Relaxed structures from a DFT study of HCl adsorbed on Al/Ir-terminated IrAl(110)

They can include metastable forms and reference structures, such as a clean host or a free molecule. Learned potentials proposed many of the starting structures, and made any amorphous part.

A slab (Al32ClHIr32), relaxed in rev-vdW-DF2 with the first 32 atoms held:
66
Lattice="10.4141 0 0 -3.4714 9.8185 0 0 0 22.5" pbc="T T F"
Ir 0.868 1.227 6
Al 3.471 1.227 6
Ir 6.075 1.227 6
Al 8.678 1.227 6
Al 0 3.682 6
Ir 2.603 3.682 6
Al 5.207 3.682 6
Ir 7.81 3.682 6
Ir -0.868 6.136 6
Al 1.736 6.136 6
Ir 4.339 6.136 6
Al 6.943 6.136 6
Al -1.736 8.591 6
Ir 0.868 8.591 6
Al 3.471 8.591 6
Ir 6.075 8.591 6
Al 0 0 8.126
Ir 2.603 0 8.126
Al 5.207 0 8.126
Ir 7.81 0 8.126
Ir -0.868 2.455 8.126
Al 1.736 2.455 8.126
Ir 4.339 2.455 8.126
Al 6.943 2.455 8.126
Al -1.736 4.909 8.126
Ir 0.868 4.909 8.126
Al 3.471 4.909 8.126
Ir 6.075 4.909 8.126
Ir -2.603 7.364 8.126
Al 0 7.364 8.126
Ir 2.603 7.364 8.126
Al 5.207 7.364 8.126
Ir 0.868 1.227 10.198
Ir 6.076 1.226 10.198
Ir 2.603 3.682 10.197
Ir 7.81 3.682 10.198
Ir -0.868 6.136 10.197
Ir 4.34 6.136 10.198
Ir 0.867 8.592 10.198
Ir 6.073 8.592 10.198
Al 3.472 1.227 10.276
Al 8.68 1.23 10.275
Al 0 3.683 10.276
Al 5.207 3.681 10.276
Al 1.735 6.136 10.276
Al 6.942 6.137 10.276
Al -1.736 8.591 10.276
Al 3.47 8.589 10.275
Ir 2.603 0 12.278
Ir 7.81 0 12.284
Ir -0.866 2.457 12.276
Ir 4.339 2.455 12.277
Ir 0.868 4.909 12.278
Ir 6.075 4.91 12.278
Ir -2.604 7.364 12.277
Ir 2.602 7.362 12.277
Al 5.208 0.002 12.528
Al 1.736 2.455 12.526
Al 6.941 2.453 12.527
Al -1.736 4.91 12.526
Al 3.471 4.908 12.527
Al -0.001 7.364 12.527
Al 5.208 7.366 12.528
Al 6.941 9.816 12.528
H 7.821 0.021 14.594
Cl 7.833 0.038 15.931

A slab (Al32ClHIr32), relaxed in rev-vdW-DF2 with the first 32 atoms held:
66
Lattice="10.4141 0 0 -3.4714 9.8185 0 0 0 22.5" pbc="T T F"
Ir 0.868 1.227 6
Al 3.471 1.227 6
Ir 6.075 1.227 6
Al 8.678 1.227 6
Al 0 3.682 6
Ir 2.603 3.682 6
Al 5.207 3.682 6
Ir 7.81 3.682 6
Ir -0.868 6.136 6
Al 1.736 6.136 6
Ir 4.339 6.136 6
Al 6.943 6.136 6
Al -1.736 8.591 6
Ir 0.868 8.591 6
Al 3.471 8.591 6
Ir 6.075 8.591 6
Al 0 0 8.126
Ir 2.603 0 8.126
Al 5.207 0 8.126
Ir 7.81 0 8.126
Ir -0.868 2.455 8.126
Al 1.736 2.455 8.126
Ir 4.339 2.455 8.126
Al 6.943 2.455 8.126
Al -1.736 4.909 8.126
Ir 0.868 4.909 8.126
Al 3.471 4.909 8.126
Ir 6.075 4.909 8.126
Ir -2.603 7.364 8.126
Al 0 7.364 8.126
Ir 2.603 7.364 8.126
Al 5.207 7.364 8.126
Ir 0.869 1.226 10.198
Ir 6.075 1.227 10.198
Ir 2.603 3.682 10.198
Ir 7.81 3.682 10.197
Ir -0.867 6.136 10.198
Ir 4.339 6.136 10.197
Ir 0.867 8.592 10.198
Ir 6.074 8.591 10.198
Al 3.473 1.23 10.275
Al 8.679 1.227 10.276
Al 0 3.681 10.276
Al 5.208 3.683 10.276
Al 1.736 6.137 10.276
Al 6.942 6.136 10.275
Al -1.737 8.589 10.275
Al 3.471 8.591 10.276
Ir 2.604 0 12.284
Ir 7.811 0 12.278
Ir -0.868 2.454 12.277
Ir 4.34 2.456 12.276
Ir 0.868 4.909 12.278
Ir 6.075 4.91 12.278
Ir 2.603 7.363 12.277
Ir 7.809 7.361 12.276
Al 0.001 0.002 12.528
Al 1.734 2.453 12.528
Al 6.943 2.455 12.526
Al -1.735 4.908 12.527
Al 3.472 4.91 12.526
Al 0.001 7.366 12.528
Al 5.206 7.364 12.527
Al 1.735 9.816 12.528
H 2.58 0 14.594
Cl 2.579 0.006 15.931

A slab (Al32ClHIr32), relaxed in rev-vdW-DF2 with the first 32 atoms held:
66
Lattice="10.4141 0 0 -3.4714 9.8185 0 0 0 22.5" pbc="T T F"
Ir 0.868 1.227 6
Al 3.471 1.227 6
Ir 6.075 1.227 6
Al 8.678 1.227 6
Al 0 3.682 6
Ir 2.603 3.682 6
Al 5.207 3.682 6
Ir 7.81 3.682 6
Ir -0.868 6.136 6
Al 1.736 6.136 6
Ir 4.339 6.136 6
Al 6.943 6.136 6
Al -1.736 8.591 6
Ir 0.868 8.591 6
Al 3.471 8.591 6
Ir 6.075 8.591 6
Al 0 0 8.126
Ir 2.603 0 8.126
Al 5.207 0 8.126
Ir 7.81 0 8.126
Ir -0.868 2.455 8.126
Al 1.736 2.455 8.126
Ir 4.339 2.455 8.126
Al 6.943 2.455 8.126
Al -1.736 4.909 8.126
Ir 0.868 4.909 8.126
Al 3.471 4.909 8.126
Ir 6.075 4.909 8.126
Ir -2.603 7.364 8.126
Al 0 7.364 8.126
Ir 2.603 7.364 8.126
Al 5.207 7.364 8.126
Ir 0.868 1.227 10.198
Ir 6.076 1.226 10.198
Ir 2.603 3.682 10.197
Ir 7.81 3.682 10.198
Ir -0.868 6.136 10.197
Ir 4.34 6.136 10.198
Ir 0.867 8.591 10.198
Ir 6.073 8.592 10.198
Al 3.472 1.227 10.276
Al 8.68 1.23 10.275
Al 0 3.683 10.276
Al 5.207 3.681 10.276
Al 1.735 6.136 10.275
Al 6.942 6.137 10.276
Al -1.736 8.591 10.276
Al 3.47 8.589 10.275
Ir 2.603 0 12.278
Ir 7.81 0.001 12.284
Ir -0.867 2.457 12.276
Ir 4.339 2.455 12.277
Ir 0.867 4.909 12.278
Ir 6.074 4.91 12.278
Ir -2.604 7.364 12.277
Ir 2.601 7.362 12.276
Al 5.207 0.002 12.527
Al 1.736 2.455 12.526
Al 6.941 2.453 12.528
Al -1.736 4.91 12.527
Al 3.471 4.908 12.526
Al -0.001 7.364 12.527
Al 5.208 7.366 12.527
Al 6.94 9.816 12.528
H 7.733 0.004 14.594
Cl 7.651 0.038 15.928

A slab (Al32ClHIr32), relaxed in rev-vdW-DF2 with the first 32 atoms held:
66
Lattice="10.4141 0 0 -3.4714 9.8185 0 0 0 22.5" pbc="T T F"
Ir 0.868 1.227 6
Al 3.471 1.227 6
Ir 6.075 1.227 6
Al 8.678 1.227 6
Al 0 3.682 6
Ir 2.603 3.682 6
Al 5.207 3.682 6
Ir 7.81 3.682 6
Ir -0.868 6.136 6
Al 1.736 6.136 6
Ir 4.339 6.136 6
Al 6.943 6.136 6
Al -1.736 8.591 6
Ir 0.868 8.591 6
Al 3.471 8.591 6
Ir 6.075 8.591 6
Al 0 0 8.126
Ir 2.603 0 8.126
Al 5.207 0 8.126
Ir 7.81 0 8.126
Ir -0.868 2.455 8.126
Al 1.736 2.455 8.126
Ir 4.339 2.455 8.126
Al 6.943 2.455 8.126
Al -1.736 4.909 8.126
Ir 0.868 4.909 8.126
Al 3.471 4.909 8.126
Ir 6.075 4.909 8.126
Ir -2.603 7.364 8.126
Al 0 7.364 8.126
Ir 2.603 7.364 8.126
Al 5.207 7.364 8.126
Ir 0.868 1.227 10.197
Ir 6.075 1.227 10.198
Ir 2.603 3.682 10.198
Ir 7.809 3.683 10.198
Ir -0.868 6.136 10.198
Ir 4.34 6.136 10.198
Ir 0.867 8.591 10.197
Ir 6.074 8.591 10.198
Al 3.471 1.227 10.275
Al 8.678 1.228 10.276
Al -0.001 3.682 10.276
Al 5.205 3.68 10.275
Al 1.736 6.137 10.276
Al 6.944 6.139 10.275
Al -1.735 8.592 10.276
Al 3.471 8.591 10.276
Ir 2.603 0 12.278
Ir 7.81 0 12.278
Ir -0.868 2.455 12.277
Ir 4.337 2.452 12.276
Ir 0.867 4.909 12.278
Ir 6.074 4.91 12.284
Ir -2.603 7.366 12.276
Ir 2.603 7.364 12.277
Al 0 0.001 12.526
Al 1.734 2.454 12.527
Al 6.944 2.457 12.527
Al 3.472 4.911 12.527
Al 8.677 4.907 12.528
Al 0 7.364 12.526
Al 5.205 7.362 12.528
Al 1.735 9.817 12.526
H 6.018 4.898 14.594
Cl 5.965 4.907 15.93

A slab (Al32ClHIr32), relaxed in rev-vdW-DF2 with the first 32 atoms held:
66
Lattice="10.4141 0 0 -3.4714 9.8185 0 0 0 22.5" pbc="T T F"
Ir 0.868 1.227 6
Al 3.471 1.227 6
Ir 6.075 1.227 6
Al 8.678 1.227 6
Al 0 3.682 6
Ir 2.603 3.682 6
Al 5.207 3.682 6
Ir 7.81 3.682 6
Ir -0.868 6.136 6
Al 1.736 6.136 6
Ir 4.339 6.136 6
Al 6.943 6.136 6
Al -1.736 8.591 6
Ir 0.868 8.591 6
Al 3.471 8.591 6
Ir 6.075 8.591 6
Al 0 0 8.126
Ir 2.603 0 8.126
Al 5.207 0 8.126
Ir 7.81 0 8.126
Ir -0.868 2.455 8.126
Al 1.736 2.455 8.126
Ir 4.339 2.455 8.126
Al 6.943 2.455 8.126
Al -1.736 4.909 8.126
Ir 0.868 4.909 8.126
Al 3.471 4.909 8.126
Ir 6.075 4.909 8.126
Ir -2.603 7.364 8.126
Al 0 7.364 8.126
Ir 2.603 7.364 8.126
Al 5.207 7.364 8.126
Ir 0.868 1.227 10.197
Ir 6.075 1.227 10.198
Ir 2.603 3.682 10.198
Ir 7.809 3.683 10.198
Ir -0.868 6.136 10.198
Ir 4.34 6.136 10.198
Ir 0.868 8.591 10.197
Ir 6.074 8.591 10.198
Al 3.471 1.227 10.275
Al 8.678 1.228 10.276
Al -0.001 3.682 10.276
Al 5.205 3.679 10.275
Al 1.736 6.137 10.276
Al 6.944 6.139 10.275
Al -1.735 8.592 10.276
Al 3.471 8.591 10.276
Ir 2.603 0 12.278
Ir 7.811 0 12.278
Ir -0.868 2.454 12.277
Ir 4.338 2.452 12.276
Ir 0.868 4.909 12.278
Ir 6.075 4.909 12.284
Ir -2.602 7.366 12.276
Ir 2.603 7.364 12.277
Al 0 0.001 12.526
Al 1.735 2.454 12.526
Al 6.944 2.456 12.528
Al 3.473 4.911 12.528
Al 8.678 4.907 12.528
Al 0.001 7.364 12.526
Al 5.205 7.362 12.528
Al 1.736 9.817 12.527
H 6.091 4.883 14.593
Cl 6.117 4.859 15.93
